Relaxed structures from a DFT study of Zn on Si's site next to interstitial Cu in Si (Fd-3m)

They can include metastable forms and reference structures, such as a clean host or a free molecule. Learned potentials proposed many of the starting structures, and made any amorphous part.

A periodic cell (CuSi255Zn, charge +1), relaxed in r2SCAN:
257
Lattice="-10.8885 10.8885 10.8885 10.8885 -10.8885 10.8885 10.8885 10.8885 -10.8885" pbc="T T T"
Si 8.176 10.884 -8.163
Si 6.815 9.523 -6.804
Si 5.445 5.441 -5.443
Si 8.171 8.164 -5.443
Si 13.606 8.165 -5.448
Si 5.457 10.882 -5.438
Si 9.515 4.089 -4.09
Si 6.803 6.807 -4.085
Si 12.241 6.81 -4.092
Si 4.082 9.527 -4.083
Si 9.529 9.537 -4.093
Si 6.815 12.248 -4.079
Si 4.113 14.968 -4.052
Si 8.159 5.448 -2.722
Si 13.611 5.451 -2.739
Si 5.442 8.167 -2.723
Si 10.887 8.182 -2.738
Si 2.724 10.887 -2.718
Si 8.171 10.887 -2.721
Si 5.465 13.601 -2.703
Si 4.083 1.36 -1.361
Si 9.505 1.394 -1.357
Si 1.361 4.083 -1.363
Si 6.779 4.09 -1.375
Si 12.235 4.099 -1.39
Si 4.072 6.811 -1.367
Si 9.528 6.829 -1.385
Si 6.803 9.529 -1.363
Si 4.085 12.246 -1.356
Si 4.08 17.693 -1.362
Si 13.646 2.697 -0.107
Si 5.445 0.006 0.006
Si 10.835 0.034 0.027
Si 2.719 2.722 -0.003
Si 8.137 2.759 -0.005
Si 0.003 5.439 0.005
Si 5.427 5.452 -0.008
Si 10.867 5.466 -0.021
Si 2.717 8.17 -0.001
Si 8.159 8.167 -0.004
Si 5.444 10.887 0.003
Si 2.722 13.608 0
Si 0.001 16.33 0
Si 5.44 16.331 0
Si 2.719 19.054 -0.001
Si 12.366 1.276 1.311
Si 9.519 4.117 1.329
Si 15.026 4.095 1.349
Si 12.235 6.835 1.345
Si 4.082 -1.361 1.361
Si 9.507 -1.356 1.389
Si 1.363 1.358 1.356
Si 6.812 1.37 1.369
Si 17.713 1.358 1.361
Si -1.354 4.081 1.363
Si 4.079 4.085 1.359
Si 1.361 6.807 1.361
Si 6.778 6.821 1.354
Si -1.36 9.529 1.36
Si 4.073 9.535 1.36
Si 9.515 9.534 1.355
Si 1.356 12.25 1.359
Si 6.803 12.251 1.362
Si -1.36 14.969 1.359
Si 4.079 14.971 1.361
Si 1.36 17.692 1.36
Si -1.357 20.412 1.357
Cu 12.728 3.505 1.94
Si 10.886 -2.722 2.726
Si 2.719 -0.001 2.72
Si 13.646 -0.038 2.739
Si 0.003 2.721 2.723
Si 5.436 2.723 2.721
Si 16.349 2.716 2.728
Si -2.714 5.446 2.721
Si 2.719 5.447 2.722
Si 8.136 5.451 2.685
Si 13.647 5.553 2.747
Si 0.001 8.169 2.72
Si 5.427 8.178 2.72
Si 10.876 8.18 2.718
Si -2.714 10.897 2.718
Si 2.716 10.893 2.72
Si 8.16 10.892 2.724
Si -0.001 13.61 2.72
Si 5.442 13.612 2.721
Si -2.717 16.326 2.723
Si 2.715 16.327 2.721
Si 0.001 19.053 2.721
Si 8.131 -0.013 2.756
Zn 10.679 2.681 2.76
Si 9.504 6.802 4.05
Si 9.52 -4.082 4.085
Si 1.36 -1.361 4.08
Si 6.775 -1.38 4.09
Si 12.243 -1.369 4.096
Si 9.501 1.296 4.145
Si -1.353 1.362 4.082
Si 4.078 1.362 4.082
Si 14.992 1.355 4.089
Si -4.064 4.083 4.085
Si 1.363 4.088 4.086
Si 6.812 4.075 4.074
Si -1.357 6.811 4.084
Si 4.083 6.805 4.084
Si -4.067 9.544 4.089
Si 1.36 9.529 4.082
Si 6.799 9.526 4.079
Si -1.358 12.254 4.085
Si 4.08 12.251 4.08
Si 1.356 14.97 4.082
Si -1.362 17.693 4.08
Si 4.072 17.684 4.083
Si 12.366 4.137 4.166
Si 10.885 -5.441 5.442
Si 8.16 -2.723 5.447
Si 13.613 -2.727 5.445
Si 0.004 0.004 5.44
Si 5.428 -0.004 5.448
Si -2.713 2.718 5.448
Si 2.719 2.724 5.445
Si 5.445 5.438 5.438
Si 10.835 5.418 5.41
Si -0.001 5.451 5.45
Si -2.717 8.171 5.447
Si 2.718 8.168 5.445
Si 8.16 8.163 5.438
Si 13.601 8.162 5.439
Si 0 10.889 5.444
Si 5.44 10.891 5.443
Si -2.728 13.609 5.441
Si 2.721 13.611 5.44
Si -0.005 16.332 5.441
Si 10.872 -0.033 5.476
Si 8.132 2.688 5.454
Si 13.645 2.705 5.48
Si -5.421 5.429 5.462
Si 9.528 -6.805 6.804
Si 6.802 -4.085 6.805
Si 12.246 -4.084 6.805
Si 4.07 -1.362 6.805
Si 9.525 -1.388 6.831
Si 12.243 1.348 6.812
Si 1.36 1.364 6.805
Si 6.777 1.354 6.822
Si -1.357 4.087 6.809
Si 4.082 4.083 6.804
Si 9.507 4.055 6.799
Si -4.069 6.812 6.817
Si 1.362 6.816 6.816
Si 6.804 6.799 6.8
Si 12.248 6.777 6.782
Si -6.805 9.527 6.806
Si -1.36 9.537 6.813
Si 4.083 9.526 6.806
Si 9.529 9.52 6.796
Si 6.821 12.243 6.788
Si -4.09 12.253 6.806
Si 1.358 12.255 6.802
Si 4.083 14.972 6.797
Si 5.472 13.622 8.142
Si 10.889 -8.165 8.164
Si 8.171 -5.44 8.165
Si 13.606 -5.444 8.162
Si 5.444 -2.715 8.159
Si 10.888 -2.738 8.181
Si 2.717 0.004 8.168
Si 8.16 -0.003 8.167
Si 0.001 2.723 8.168
Si 5.426 2.721 8.178
Si 10.886 2.718 8.165
Si -2.714 5.445 8.175
Si 2.719 5.445 8.167
Si 8.161 5.437 8.162
Si 13.606 5.434 8.164
Si -5.447 8.166 8.168
Si -0.005 8.181 8.182
Si 5.442 8.165 8.167
Si 10.884 8.15 8.151
Si -2.728 10.895 8.17
Si 2.712 10.893 8.17
Si 8.172 10.886 8.162
Si -5.461 13.613 8.156
Si -0.013 13.614 8.153
Si 6.816 -6.804 9.524
Si 4.071 -4.068 9.512
Si 9.532 -4.093 9.537
Si 1.353 -1.352 9.523
Si 6.803 -1.361 9.529
Si 12.246 -1.361 9.528
Si -1.362 1.364 9.527
Si 4.072 1.361 9.536
Si 9.521 1.359 9.526
Si -4.073 4.087 9.539
Si 1.36 4.084 9.528
Si 6.799 4.081 9.526
Si 12.246 4.076 9.528
Si -1.359 6.812 9.539
Si 4.08 6.806 9.527
Si 9.53 6.793 9.52
Si -4.085 9.533 9.533
Si 6.82 9.515 9.521
Si 12.251 9.517 9.517
Si 4.163 12.21 9.483
Si 1.359 9.55 9.556
Si 8.174 -8.165 10.887
Si 5.45 -5.414 10.858
Si 2.722 -2.705 10.881
Si 8.171 -2.72 10.883
Si -0.005 0.003 10.889
Si 5.445 0.004 10.888
Si 10.886 0.002 10.885
Si -2.718 2.721 10.895
Si 2.715 2.723 10.893
Si 8.164 2.724 10.887
Si 0.001 5.444 10.891
Si 5.441 5.444 10.89
Si -2.728 8.17 10.895
Si 2.717 8.168 10.898
Si 8.174 8.157 10.887
Si 5.468 10.87 10.904
Si 10.887 10.883 10.881
Si 6.817 -4.08 12.248
Si 4.084 -1.352 12.249
Si 6.805 1.364 12.249
Si 6.816 6.792 12.246
Si 1.356 1.362 12.25
Si -1.36 4.085 12.252
Si 4.079 4.083 12.25
Si -4.09 6.806 12.252
Si 1.358 6.804 12.256
Si 4.113 9.494 12.254
Si 5.473 -2.697 13.599
Si 2.721 0.004 13.61
Si -0.001 2.723 13.611
Si 5.442 2.723 13.609
Si -2.724 5.446 13.609
Si 2.722 5.444 13.613
Si 5.465 8.146 13.619
Si -5.463 8.153 13.612
Si 4.164 -4.038 15.011
Si 1.358 -1.358 14.966
Si -1.358 1.359 14.967
Si 4.081 1.365 14.97
Si -4.083 4.083 14.968
Si 1.356 4.085 14.971
Si 6.803 4.082 14.97
Si 4.086 6.799 14.975
Si 0 0 16.332
Si 5.44 0.001 16.33
Si -2.714 2.726 16.324
Si 2.716 2.724 16.328
Si -5.444 5.444 16.329
Si 1.36 1.362 17.692
Si 4.073 4.084 17.686
Si 2.718 -0.001 19.053
Si -1.357 1.36 20.41

A periodic cell (CuSi255Zn, charge +1, net moment 2 μB), relaxed in HSE06:
257
Lattice="-10.8781 10.8781 10.8781 10.8781 -10.8781 10.8781 10.8781 10.8781 -10.8781" pbc="T T T"
Si 10.878 8.159 -8.16
Si 8.161 10.876 -8.157
Si 6.798 9.518 -6.8
Si 8.159 8.158 -5.44
Si 13.595 8.158 -5.444
Si 5.443 10.874 -5.434
Si 4.08 4.081 -4.077
Si 6.794 6.801 -4.083
Si 12.235 6.801 -4.09
Si 9.514 9.533 -4.094
Si 6.798 12.239 -4.078
Si 5.439 2.716 -2.717
Si 2.72 5.438 -2.719
Si 8.152 5.432 -2.725
Si 13.612 5.454 -2.736
Si 5.437 8.158 -2.718
Si 10.886 8.184 -2.744
Si 8.159 10.88 -2.718
Si 5.437 13.594 -2.719
Si 4.08 1.359 -1.356
Si 1.36 4.078 -1.359
Si 6.798 4.078 -1.354
Si 12.246 4.088 -1.394
Si 4.079 6.798 -1.358
Si 9.49 6.852 -1.413
Si 1.359 9.517 -1.36
Si 6.794 9.522 -1.362
Si 4.075 12.237 -1.361
Si 1.356 14.954 -1.358
Si 4.078 17.676 -1.36
Si 13.662 2.712 -0.065
Si 10.87 5.504 -0.064
Si 5.442 0.002 0.004
Si 10.863 0.01 0.006
Si 16.323 -0.006 0.008
Si 2.719 2.719 0
Si 8.168 2.705 0.006
Si 0.003 5.43 0.01
Si 5.438 5.434 0.005
Si 2.72 8.158 0.001
Si 8.152 8.165 0.008
Si 0.001 10.878 0
Si 5.436 10.879 0.001
Si 2.719 13.597 0
Si -0.001 16.317 0
Si 12.309 1.35 1.289
Si 9.508 4.151 1.289
Si 4.079 -1.361 1.36
Si 9.511 -1.355 1.377
Si 14.951 -1.36 1.361
Si 1.36 1.358 1.359
Si 6.803 1.353 1.377
Si 17.683 1.359 1.359
Si -1.357 4.074 1.365
Si 4.077 4.076 1.363
Si 14.991 4.088 1.351
Si 1.36 6.798 1.361
Si 6.798 6.793 1.361
Si 12.246 6.833 1.351
Si -1.357 9.519 1.361
Si 4.08 9.516 1.359
Si 9.517 9.525 1.359
Si 1.36 12.237 1.359
Si 6.797 12.239 1.358
Si 4.078 14.956 1.359
Si 1.358 17.676 1.359
Si -1.36 20.396 1.358
Cu 12.068 3.91 1.528
Si 10.875 -2.722 2.722
Si 16.315 -2.719 2.724
Si 2.719 0 2.718
Si 8.109 -0.049 2.747
Si 13.592 0.01 2.734
Si 0.002 2.718 2.722
Si 5.436 2.717 2.722
Si 16.325 2.716 2.724
Si -2.715 5.438 2.722
Si 2.719 5.439 2.721
Si 8.168 5.434 2.734
Si 13.662 5.504 2.727
Si 0.001 8.159 2.72
Si 5.439 8.157 2.724
Si 10.874 8.167 2.724
Si -2.713 10.885 2.717
Si 2.72 10.877 2.72
Si 8.156 10.881 2.721
Si -0.002 13.596 2.717
Si 5.438 13.598 2.718
Si 2.71 16.308 2.717
Zn 10.716 2.558 2.883
Si 9.515 -4.081 4.083
Si 14.953 -4.078 4.081
Si 1.358 -1.359 4.076
Si 6.758 -1.4 4.09
Si 12.22 -1.355 4.086
Si -1.36 1.362 4.077
Si 4.077 1.357 4.083
Si 14.966 1.359 4.081
Si -4.073 4.08 4.08
Si 1.36 4.08 4.081
Si 6.803 4.062 4.086
Si 12.309 4.151 4.09
Si -1.357 6.8 4.081
Si 4.08 6.795 4.081
Si 9.516 6.808 4.081
Si -4.065 9.533 4.084
Si 1.361 9.517 4.079
Si 6.797 9.519 4.079
Si -1.358 12.24 4.079
Si 4.08 12.237 4.076
Si -4.081 14.959 4.079
Si 1.354 14.952 4.077
Si -1.361 17.678 4.076
Si 4.063 17.661 4.078
Si 9.403 1.245 4.194
Si 10.879 -5.439 5.44
Si 16.314 -5.44 5.438
Si 8.151 -2.731 5.446
Si 13.593 -2.716 5.438
Si 0.002 0.007 5.432
Si 5.427 -0.007 5.446
Si -2.718 2.718 5.441
Si 2.719 2.721 5.44
Si 13.592 2.705 5.429
Si -5.434 5.432 5.445
Si 0 5.44 5.441
Si 5.442 5.435 5.438
Si 10.863 5.434 5.429
Si -2.719 8.158 5.439
Si 2.718 8.156 5.438
Si 8.154 8.163 5.444
Si -5.441 10.88 5.439
Si -0.002 10.876 5.437
Si 5.438 10.879 5.438
Si -2.722 13.597 5.437
Si 2.718 13.596 5.434
Si -0.002 16.316 5.434
Si 5.438 16.315 5.434
Si 10.85 -0.049 5.488
Si 8.109 2.692 5.488
Si 9.521 -6.8 6.798
Si 6.796 -4.089 6.802
Si 12.237 -4.079 6.801
Si 4.069 -1.362 6.802
Si 9.507 -1.4 6.839
Si 14.953 -1.359 6.799
Si 6.758 1.349 6.839
Si 1.358 1.363 6.798
Si 12.22 1.353 6.794
Si -1.36 4.081 6.8
Si 4.079 4.079 6.801
Si 9.511 4.062 6.794
Si 14.951 4.078 6.799
Si -4.076 6.801 6.804
Si 1.36 6.8 6.801
Si 6.799 6.795 6.799
Si 12.236 6.793 6.799
Si -6.797 9.522 6.804
Si -1.359 9.518 6.799
Si 4.081 9.514 6.796
Si 9.519 9.519 6.8
Si -4.081 12.239 6.799
Si 1.36 12.237 6.792
Si 6.813 12.234 6.785
Si -1.361 14.958 6.792
Si 4.081 14.955 6.788
Si 5.463 13.606 8.134
Si 10.879 -8.158 8.159
Si 8.163 -5.441 8.159
Si 5.443 -2.715 8.154
Si 10.878 -2.744 8.183
Si 2.717 0.005 8.159
Si 8.151 -0.007 8.17
Si 13.593 0.002 8.155
Si -0.001 2.721 8.159
Si 5.414 2.72 8.183
Si 10.875 2.717 8.161
Si -2.719 5.439 8.161
Si 2.718 5.44 8.16
Si 8.16 5.435 8.155
Si 13.592 5.434 8.159
Si -5.441 8.158 8.161
Si -0.004 8.159 8.161
Si 5.437 8.157 8.16
Si 10.874 8.157 8.159
Si -8.16 10.879 8.161
Si -2.725 10.874 8.155
Si 2.711 10.872 8.153
Si 8.16 10.879 8.16
Si -0.005 13.594 8.151
Si 9.521 -9.519 9.518
Si 6.809 -6.802 9.516
Si 4.086 -4.072 9.512
Si 9.519 -4.095 9.535
Si 6.796 -1.362 9.528
Si 1.356 -1.349 9.516
Si -1.361 1.363 9.518
Si 4.063 1.361 9.535
Si 9.515 1.357 9.521
Si -4.082 4.081 9.517
Si 1.358 4.081 9.519
Si 6.796 4.079 9.519
Si -1.362 6.8 9.523
Si 4.078 6.799 9.52
Si 9.517 6.795 9.517
Si -9.518 9.516 9.517
Si -4.08 9.519 9.522
Si 1.358 9.518 9.524
Si 6.802 9.514 9.516
Si -1.362 12.237 9.51
Si 4.132 12.21 9.465
Si 8.164 -8.16 10.879
Si 5.455 -5.424 10.864
Si 2.733 -2.703 10.864
Si 8.163 -2.72 10.881
Si -0.002 0.006 10.879
Si 5.438 0.005 10.881
Si -2.722 2.72 10.878
Si 2.71 2.723 10.888
Si 8.157 2.721 10.878
Si -5.44 5.438 10.877
Si -0.001 5.439 10.878
Si 5.438 5.44 10.879
Si -8.16 8.158 10.877
Si -2.718 8.162 10.882
Si 2.714 8.158 10.883
Si 8.159 8.156 10.879
Si -10.878 10.877 10.878
Si 6.809 -4.077 12.241
Si 4.081 -1.349 12.241
Si 1.354 1.363 12.243
Si 6.799 1.364 12.239
Si -1.362 4.081 12.237
Si 4.078 4.081 12.239
Si 9.516 4.08 12.237
Si -4.082 6.799 12.238
Si 1.356 6.797 12.241
Si 6.796 6.8 12.237
Si 5.464 -2.694 13.589
Si 2.718 0.006 13.6
Si -0.002 2.722 13.6
Si 5.438 2.721 13.598
Si -2.721 5.44 13.596
Si 2.719 5.439 13.599
Si 8.156 5.44 13.598
Si -5.464 8.134 13.597
Si 4.132 -4.026 14.985
Si 1.36 -1.353 14.959
Si -1.358 1.36 14.955
Si 4.08 1.363 14.959
Si -4.079 4.078 14.954
Si 1.36 4.081 14.959
Si 2.712 -2.714 16.323
Si -0.002 0.003 16.32
Si -2.713 2.723 16.31
Si 2.72 2.72 16.319
Si 1.361 1.361 17.678

A periodic cell (CuSi255Zn, net moment 1 μB), relaxed in HSE06:
257
Lattice="-10.8781 10.8781 10.8781 10.8781 -10.8781 10.8781 10.8781 10.8781 -10.8781" pbc="T T T"
Si 10.886 8.167 -8.162
Si 9.532 6.814 -6.801
Si 5.442 5.448 -5.433
Si 8.157 8.161 -5.444
Si 5.44 16.312 -5.436
Si 9.523 4.08 -4.079
Si 6.799 6.807 -4.078
Si 12.238 6.797 -4.089
Si 9.513 9.522 -4.089
Si 6.783 12.24 -4.095
Si 4.076 14.955 -4.076
Si 4.083 4.114 -4.045
Si 5.442 2.725 -2.711
Si 8.154 5.436 -2.723
Si 13.589 5.418 -2.741
Si 2.719 5.462 -2.697
Si 10.865 8.148 -2.734
Si 5.437 8.162 -2.716
Si 2.718 10.877 -2.719
Si 8.134 10.875 -2.745
Si 5.437 13.596 -2.719
Si 2.718 16.304 -2.705
Si 4.078 1.361 -1.361
Si 6.799 4.081 -1.352
Si 12.238 4.07 -1.362
Si 9.512 6.793 -1.365
Si 14.981 6.754 -1.405
Si 6.796 9.521 -1.359
Si 12.219 9.52 -1.387
Si 4.078 12.236 -1.359
Si 9.471 12.259 -1.408
Si 1.359 14.948 -1.35
Si 9.532 1.358 -1.344
Si 4.078 6.814 -1.345
Si 13.597 8.102 -0.057
Si 10.831 10.918 -0.054
Si 10.887 -0.003 0.008
Si 2.717 2.721 -0.002
Si 8.157 2.715 0.002
Si 13.599 2.714 -0.001
Si 5.437 5.443 0.003
Si 10.865 5.425 -0.011
Si 2.717 8.168 0.009
Si 8.159 8.154 -0.004
Si 5.439 10.88 0.002
Si 2.719 13.592 0.006
Si -0.002 16.315 0.001
Si 9.518 -1.362 1.361
Si 20.397 -1.359 1.357
Si 1.357 1.362 1.357
Si 6.796 1.356 1.36
Si 12.242 1.357 1.364
Si 17.677 1.359 1.357
Si 4.076 4.08 1.359
Si 9.513 4.07 1.363
Si 14.955 4.074 1.36
Si 1.357 6.8 1.36
Si 6.796 6.8 1.362
Si 12.219 6.772 1.361
Si -1.364 9.522 1.363
Si 4.079 9.524 1.365
Si 9.518 9.516 1.357
Si 1.357 12.235 1.362
Si 6.802 12.237 1.36
Si 4.081 14.955 1.36
Si 1.36 17.676 1.358
Si 10.878 -2.722 2.72
Si 2.719 0.001 2.716
Si 8.158 -0.002 2.719
Si 13.597 -0.003 2.721
Si 19.036 0 2.717
Si -0.002 2.722 2.718
Si 5.429 2.711 2.717
Si 10.878 2.715 2.721
Si 16.317 2.717 2.719
Si 2.718 5.44 2.719
Si 8.134 5.414 2.717
Si 13.599 5.434 2.724
Si -0.003 8.159 2.718
Si 5.439 8.161 2.721
Si 2.718 10.88 2.721
Si 8.165 10.88 2.721
Si -0.004 13.596 2.718
Si 5.442 13.597 2.72
Si -2.699 16.341 2.72
Si 2.719 16.315 2.717
Si 10.832 8.105 2.759
Si 14.956 -4.08 4.08
Si 1.364 -1.355 4.076
Si 6.799 -1.362 4.078
Si 12.236 -1.362 4.081
Si 17.674 -1.359 4.075
Si -1.361 1.36 4.076
Si 4.074 1.357 4.078
Si 9.517 1.357 4.079
Si 14.952 1.359 4.076
Si 1.357 4.081 4.078
Si 6.783 4.064 4.081
Si 12.234 4.076 4.081
Si 17.675 4.078 4.078
Si -1.364 6.803 4.079
Si 4.078 6.8 4.078
Si 9.471 6.751 4.1
Si 14.95 6.791 4.092
Si -4.09 9.534 4.088
Si 1.357 9.521 4.076
Si 6.802 9.518 4.078
Si 12.241 9.451 4.082
Si -1.363 12.24 4.081
Si 4.082 12.236 4.077
Si -4.047 14.995 4.083
Si 1.359 14.955 4.075
Si 2.721 -2.721 5.434
Si 8.161 -2.721 5.437
Si 13.596 -2.721 5.44
Si 0 0.002 5.435
Si 5.439 0 5.436
Si 10.876 -0.001 5.441
Si 16.308 -0.002 5.431
Si -2.721 2.719 5.436
Si 2.718 2.721 5.437
Si 8.157 2.716 5.438
Si 13.596 2.718 5.44
Si -0.002 5.444 5.435
Si 5.437 5.44 5.437
Si 10.879 5.432 5.449
Si -2.727 8.162 5.436
Si 2.719 8.165 5.433
Si 8.155 8.161 5.447
Si -0.004 10.877 5.438
Si 5.442 10.879 5.438
Si -2.717 13.603 5.444
Si 2.717 13.591 5.432
Si 0 16.317 5.434
Si 13.586 8.135 5.457
Si -5.403 10.903 5.486
Si 6.802 -4.081 6.797
Si 12.235 -4.082 6.799
Si 4.076 -1.359 6.793
Si 9.515 -1.361 6.801
Si 14.955 -1.36 6.799
Si 1.356 1.362 6.795
Si 6.797 1.359 6.797
Si 12.235 1.359 6.8
Si -1.363 4.084 6.793
Si 4.076 4.083 6.796
Si 9.515 4.073 6.803
Si -4.083 6.801 6.799
Si 1.358 6.809 6.789
Si 6.795 6.798 6.802
Si 12.24 6.782 6.82
Si -1.363 9.519 6.799
Si 4.081 9.519 6.796
Si 9.527 9.522 6.797
Si -4.047 12.242 6.836
Si 1.359 12.234 6.797
Si 6.806 12.237 6.795
Si 4.084 14.945 6.786
Si 2.718 5.454 8.145
Si 8.161 -5.44 8.157
Si 5.442 -2.711 8.154
Si 10.875 -2.72 8.159
Si 2.721 0.005 8.153
Si 8.154 0.002 8.161
Si 0.001 2.73 8.151
Si 5.44 2.723 8.153
Si 10.876 2.716 8.163
Si -2.721 5.442 8.157
Si 8.157 5.438 8.161
Si -5.444 8.162 8.155
Si -0.002 8.16 8.156
Si 5.437 8.159 8.16
Si 10.878 8.157 8.161
Si -8.158 10.878 8.156
Si -2.699 10.879 8.182
Si 2.72 10.876 8.156
Si 8.161 10.876 8.158
Si 0 13.593 8.158
Si 5.442 13.595 8.156
Si 6.802 -6.801 9.516
Si 12.235 -6.799 9.515
Si 9.513 -4.077 9.52
Si 6.791 -1.352 9.527
Si 12.235 -1.36 9.519
Si 4.072 1.373 9.51
Si 9.514 1.36 9.522
Si -4.083 4.083 9.517
Si 1.362 4.101 9.501
Si 6.796 4.079 9.52
Si -6.8 6.799 9.518
Si -1.361 6.8 9.518
Si 4.079 6.799 9.518
Si 9.517 6.798 9.52
Si -9.518 9.519 9.517
Si -4.08 9.517 9.518
Si 1.36 9.517 9.517
Si 6.8 9.519 9.517
Si 4.081 12.235 9.515
Si 10.878 -10.877 10.876
Si 8.161 -8.16 10.876
Si 5.442 -5.443 10.887
Si 10.875 -5.439 10.877
Si 8.15 -2.714 10.884
Si 5.416 0.019 10.885
Si 10.875 -0.001 10.879
Si -2.723 2.728 10.881
Si 2.709 2.738 10.854
Si 8.151 2.717 10.882
Si -5.441 5.441 10.878
Si 0 5.441 10.876
Si 5.434 5.436 10.881
Si -8.16 8.158 10.877
Si -2.721 8.158 10.878
Si 2.718 8.157 10.878
Si 8.157 8.159 10.878
Si -5.441 10.877 10.876
Si 5.439 10.877 10.877
Si 9.514 -6.796 12.237
Si 6.79 -4.07 12.246
Si 4.087 -1.415 12.182
Si 1.363 1.362 12.17
Si -1.35 4.077 12.241
Si 4.078 4.072 12.241
Si 9.515 4.08 12.239
Si -4.078 6.798 12.238
Si 1.36 6.798 12.239
Si 6.798 6.799 12.237
Si -6.8 9.518 12.236
Si 4.078 9.517 12.237
Si 6.788 1.369 12.253
Cu 1.577 -1.203 12.392
Si 8.154 -5.436 13.6
Si 5.415 -2.711 13.616
Si 8.153 0.002 13.6
Si 0.02 2.699 13.578
Si 5.475 2.767 13.622
Si -2.717 5.438 13.596
Si 2.72 5.437 13.597
Si -5.439 8.158 13.596
Si 5.437 8.157 13.596
Zn 2.779 0.201 13.8
Si -1.339 1.352 14.95
Si -4.072 4.076 14.956
Si 1.373 4.062 14.953
Si -6.797 6.796 14.954
Si -1.356 6.794 14.958
Si 4.194 1.46 15.057
Si 0.019 -0.02 16.297
Si -2.708 2.713 16.311
Si -5.436 5.437 16.314
Si 0.007 5.429 16.309
Si 2.749 2.757 16.355
Si 4.078 -1.356 17.669
Si 1.373 1.356 17.659
Si -1.354 4.076 17.673
Si 0.007 2.712 19.026
Si -1.356 1.361 20.392
